Relaxed structures: BaAu2SnS4

In BaAu2SnS4, one S atom in 16 was replaced by O, P or Cl. All runs used one cell of 32 atoms, in which the atoms and the lattice relaxed.

BaAu2SnS4 (I222), relaxed in r2SCAN:
{"group": "I222", "cell": {"a": 6.556, "b": 7.952, "c": 8.223}, "sites": [["Au", "4j", 0, 0.5, 0.1799], ["Ba", "2a", 0, 0, 0], ["S", "8k", 0.2124, 0.1712, 0.3231], ["Sn", "2c", 0, 0, 0.5]]}

O substituting for S in BaAu2SnS4 (I222), 1 in 16, relaxed in r2SCAN:
32
Lattice="6.434 -7.9988 -0.1149 6.5527 8.0994 0.122 -6.4889 0.0752 8.1268" pbc="T T T"
Sn 3.224 -4.026 -0.012
Sn 9.7 -3.918 -0.031
Ba 0.19 0.146 0.133
S 4.627 -5.387 1.447
S 1.789 -2.701 1.425
S 8.298 -2.581 1.441
Au 6.479 -4.007 1.493
S 4.567 2.66 1.548
Au 6.459 4.023 1.58
Au 9.705 0.074 2.54
O 1.163 0.762 2.498
S 5.076 -1.192 2.611
Au 3.089 -0.054 2.562
S 7.876 1.493 2.598
S 5.13 6.684 2.681
Sn 0.03 -0.023 3.922
Ba 3.314 -3.871 4.032
Sn 6.473 0.176 4.078
Ba 3.409 4.269 4.185
S -1.251 1.495 5.334
S 1.393 -1.271 5.486
Au -3.165 0.164 5.468
Au 3.202 0.187 5.492
S 5.086 1.555 5.515
S 1.499 6.888 5.66
S 1.869 -5.24 6.617
Au -0.023 -3.892 6.621
S -1.88 -2.507 6.732
S 4.602 -2.457 6.67
S 1.919 2.814 6.735
Au 0.037 4.175 6.738
Ba 0.015 0.201 8.094

O substituting for S in BaAu2SnS4 (I222), 1 in 16, relaxed in PBEsol:
32
Lattice="6.3964 -7.7543 -0.0845 6.4843 7.8276 0.089 -6.4375 0.0542 8.0316" pbc="T T T"
Sn 3.206 -3.905 -0.003
Sn 9.629 -3.804 -0.025
Ba 0.175 0.126 0.128
S 1.765 -2.58 1.434
S 4.599 -5.271 1.463
Au 6.42 -3.868 1.472
S 8.237 -2.457 1.455
S 4.504 2.492 1.524
Au 6.384 3.859 1.533
Au 3.072 -0.07 2.539
Au 9.637 0.052 2.522
O 1.17 0.775 2.457
S 5.039 -1.223 2.562
S 7.828 1.485 2.569
S 5.073 6.395 2.595
Sn 0.037 -0.04 3.88
Ba 3.277 -3.768 3.993
Sn 6.433 0.14 4.039
Ba 3.343 4.085 4.113
S -1.23 1.489 5.298
S 1.382 -1.311 5.447
Au -3.123 0.149 5.412
Au 3.178 0.148 5.433
S 5.046 1.523 5.48
S 1.492 6.589 5.585
S 1.856 -5.15 6.521
Au -0.021 -3.794 6.55
S -1.862 -2.397 6.632
S 4.579 -2.345 6.584
S 1.88 2.636 6.619
Au 0.027 4.025 6.64
Ba 0.014 0.174 8.006

P substituting for S in BaAu2SnS4 (I222), 1 in 16, relaxed in r2SCAN:
32
Lattice="6.5265 -7.6162 -0.0732 6.7285 7.7856 -0.0497 -6.7049 -0.0723 8.3534" pbc="T T T"
Sn 3.289 -3.832 0.021
S 4.683 -5.231 1.449
S 8.49 -2.465 1.368
S 4.839 2.587 1.428
Au 6.719 3.969 1.41
Au 6.808 -4.178 1.506
S 1.885 -2.466 1.46
S 5.074 -1.247 2.512
Au 9.856 0.102 2.55
Au 3.159 0.236 2.502
S 7.948 1.42 2.608
S 5.298 6.471 2.614
P 1.445 1.714 2.947
Sn 6.503 0.037 3.994
Ba 3.204 -3.802 4.132
Sn -0.092 0.149 4.101
Ba 3.489 4.019 4.172
Au 3.201 0.06 5.445
S 1.302 -1.295 5.516
S 5.151 1.369 5.508
S 1.382 6.311 5.53
Au -3.468 -0.099 5.612
S -1.596 1.288 5.662
S 1.792 -5.15 6.82
S 4.617 -2.447 6.782
S 1.95 2.554 6.821
Au 0.006 3.834 6.831
Au -0.105 -3.815 6.95
S -1.999 -2.485 7.004
Ba -0.051 0.017 8.257
Sn -3.29 3.812 8.322
Ba 0.083 7.66 8.281

P substituting for S in BaAu2SnS4 (I222), 1 in 16, relaxed in PBEsol:
32
Lattice="6.5124 -7.3621 -0.0387 6.6786 7.4959 -0.0612 -6.659 -0.0794 8.218" pbc="T T T"
Sn 3.266 -3.716 0.041
Ba 0.062 -0.032 0.001
S 8.47 -2.305 1.39
S 4.786 2.418 1.412
Au 6.66 3.806 1.382
S 4.685 -5.098 1.467
Au 6.805 -4.032 1.478
S 1.867 -2.332 1.481
S 5.1 -1.302 2.465
Au 9.801 0.093 2.539
Au 3.201 0.161 2.494
S 5.229 6.164 2.538
S 7.91 1.432 2.58
P 1.46 1.638 2.857
Sn 6.484 0.013 3.964
Sn -0.074 0.11 4.034
Ba 3.224 -3.681 4.076
Ba 3.455 3.852 4.098
Au 3.182 0.024 5.371
S 1.299 -1.35 5.462
Au -3.434 -0.092 5.529
S 5.117 1.341 5.472
S 1.374 6.026 5.467
S -1.562 1.282 5.593
S 1.788 -5.037 6.7
S 4.62 -2.327 6.675
S 1.927 2.381 6.669
Au 0.004 3.682 6.713
Au -0.096 -3.69 6.848
S -1.987 -2.361 6.882
Ba -0.025 -0.003 8.136
Sn -3.28 3.671 8.176

Cl substituting for S in BaAu2SnS4 (I222), 1 in 16, spin-polarized, relaxed in r2SCAN:
32
Lattice="6.6068 -7.8839 -0.0834 6.7007 7.9614 0.0321 -6.6861 0.0218 8.2621" pbc="T T T"
Sn 3.288 -3.924 -0.01
Ba 6.684 -0.008 0.014
Sn 3.327 3.914 0.031
S 4.69 -5.307 1.436
Au 6.604 -3.989 1.443
S 8.52 -2.651 1.428
S 1.875 -2.575 1.44
S 4.806 2.675 1.515
Au 6.676 4.048 1.494
Cl 1.752 1.228 1.996
Au 3.601 -0.162 2.411
S 5.42 -1.484 2.733
Au 9.932 0.058 2.662
S 8.045 1.415 2.653
S 5.261 6.669 2.773
Ba 3.267 -3.901 4.119
Sn 6.656 0.079 4.121
Sn -0.135 0.269 4.187
Ba 3.508 4.192 4.171
Au 3.24 0.102 5.422
S 1.345 -1.223 5.504
S 5.156 1.431 5.479
Au -3.433 0.036 5.729
S 1.409 6.611 5.684
S -1.601 1.438 5.848
S 1.801 -5.199 6.699
Au -0.075 -3.845 6.761
S 4.646 -2.557 6.766
S 1.923 2.739 6.775
Au -0.022 4.025 6.81
S -1.964 -2.505 6.863
Ba 6.427 -0.031 8.155

Cl substituting for S in BaAu2SnS4 (I222), 1 in 16, spin-polarized, relaxed in PBEsol:
32
Lattice="6.5713 -7.5868 -0.0601 6.6371 7.6383 0.024 -6.6273 0.0169 8.1537" pbc="T T T"
Sn 3.273 -3.775 -0.015
Ba 6.635 0.012 0.009
Sn 3.309 3.752 0.024
S 4.65 -5.169 1.45
Au 6.533 -3.822 1.413
S 8.454 -2.505 1.429
S 1.885 -2.391 1.434
S 4.797 2.503 1.5
Au 6.635 3.906 1.465
Cl 1.765 1.298 2.087
Au 3.574 -0.151 2.454
Au 9.856 0.024 2.637
S 7.993 1.408 2.625
S 5.384 -1.503 2.68
S 5.202 6.319 2.663
Ba 3.228 -3.758 4.085
Sn 6.607 0.058 4.09
Sn -0.126 0.251 4.108
Ba 3.436 3.979 4.095
Au 3.195 0.032 5.381
S 1.304 -1.29 5.458
S 5.091 1.383 5.466
Au -3.376 0.017 5.623
S 1.401 6.272 5.616
S -1.582 1.455 5.777
S 1.801 -5.107 6.632
Au -0.049 -3.728 6.674
S -1.925 -2.376 6.726
S 4.635 -2.413 6.673
S 1.899 2.539 6.67
Au -0.016 3.856 6.72
Ba 6.456 0.001 8.078
